Relaxed structures: P6/mmm YSi2(11-20) on R-3m Ge4As2Te7(0001)

1 cell of YSi2(11-20) on 2 of Ge4As2Te7(0001), with [0001] along [1-210]; the film is strained by +4.2% and +1.9% in the plane and −3.0% along its normal. The learned potential PET-MAD placed the film on the substrate, for up to three pairs of terminations. DFT then relaxed up to 6 Å on each side of the interface, with the rest of the substrate held and the rest of the film rigid, and the same atoms of each slab alone.

The interface (4 As, 8 Ge, 12 Si, 14 Te and 6 Y atoms), relaxed in r2SCAN+rVV10:
44
Lattice="4.1423 0 0 0 7.1746 0 0 0 48" pbc="T T F"
Te 0.001 0.001 7.245
Te 2.073 3.588 7.245
As 0.001 2.392 8.782
As 2.072 5.979 8.782
Te 2.075 1.198 10.618
Te 0.004 4.785 10.618
Ge 0 0 12.282
Ge 2.071 3.587 12.282
Te 0 2.392 14.078
Te 2.071 5.979 14.078
Ge 2.071 1.196 15.791
Ge 0 4.783 15.791
Te 0 0 17.551
Te 2.071 3.587 17.551
Ge 0 2.392 19.312
Ge 2.071 5.979 19.312
Te 2.071 1.196 21.025
Te 0 4.783 21.025
Ge 0 0 22.82
Ge 2.071 3.587 22.82
Te 0.001 2.392 24.541
Te 2.069 5.962 24.499
As 4.14 4.788 26.284
As 2.055 1.27 26.359
Te 0.002 0.016 27.873
Te 2.066 3.586 27.87
Si 2.119 2.46 30.77
Si 2.119 4.923 30.78
Y 0.049 0.104 31.001
Si 2.121 1.297 32.828
Y 0.049 3.684 32.788
Si 2.121 6.088 32.834
Y 0.051 0.095 34.848
Si 2.121 2.508 34.829
Si 2.118 4.848 34.822
Si 2.12 1.26 36.786
Y 0.046 3.68 36.776
Si 2.127 6.098 36.781
Y 0.047 0.096 38.84
Si 2.118 2.47 38.762
Si 2.117 4.895 38.758
Y 0.043 3.69 40.526
Si 2.123 1.357 40.823
Si 2.118 6.012 40.819

The strained slab of P6/mmm YSi2(11-20) alone (12 Si and 6 Y atoms), relaxed in r2SCAN+rVV10:
18
Lattice="4.1423 0 0 0 7.1746 0 0 0 23.04" pbc="T T F"
Si 2.116 2.463 6.498
Si 2.115 4.924 6.499
Y 0.045 0.104 6.764
Si 2.115 1.301 8.544
Y 0.044 3.689 8.515
Si 2.117 6.079 8.548
Si 2.116 2.51 10.546
Si 2.112 4.853 10.541
Y 0.046 0.097 10.553
Si 2.116 1.261 12.498
Y 0.043 3.681 12.488
Si 2.123 6.1 12.493
Si 2.114 2.471 14.474
Si 2.113 4.896 14.47
Y 0.043 0.098 14.552
Y 0.04 3.692 16.238
Si 2.119 1.359 16.535
Si 2.114 6.013 16.531
